Relaxed crystal structures

LaMgRu (Cmce), relaxed in r2SCAN:
{"group": "Cmce", "cell": {"a": 6.653, "b": 11.827, "c": 7.346}, "sites": [["La", "8f", 0, 0.207, 0.0959], ["Mg", "8e", 0.25, 0.4739, 0.25], ["Ru", "8f", 0, 0.1095, 0.4822]]}

LaMgRu (C2/m), relaxed in r2SCAN:
{"group": "C2/m", "cell": {"a": 11.264, "b": 5.097, "c": 5.127, "beta": 105.15}, "sites": [["La", "4i", 0.1265, 0, 0.3386], ["Mg", "4i", 0.4009, 0, 0.1827], ["Ru", "4i", 0.1816, 0, 0.8246]]}

MgRuGa (Cmcm), relaxed in r2SCAN:
{"group": "Cmcm", "cell": {"a": 4.397, "b": 9.57, "c": 4.479}, "sites": [["Mg", "4c", 0, 0.0863, 0.25], ["Ru", "4c", 0, 0.7585, 0.25], ["Ga", "4c", 0, 0.3752, 0.25]]}

MgRuGa (I4mm), relaxed in r2SCAN:
{"group": "I4mm", "cell": {"a": 3.191, "c": 9.026}, "sites": [["Ru", "2a", 0, 0, 0], ["Mg", "2a", 0, 0, 0.324], ["Ga", "2a", 0, 0, 0.6259]]}

MgRuGe (P4/nmm), relaxed in r2SCAN:
{"group": "P4/nmm", "origin": 2, "cell": {"a": 4.149, "c": 6.004}, "sites": [["Mg", "2c", 0.25, 0.25, 0.3138], ["Ru", "2a", 0.75, 0.25, 0], ["Ge", "2c", 0.25, 0.25, 0.7735]]}
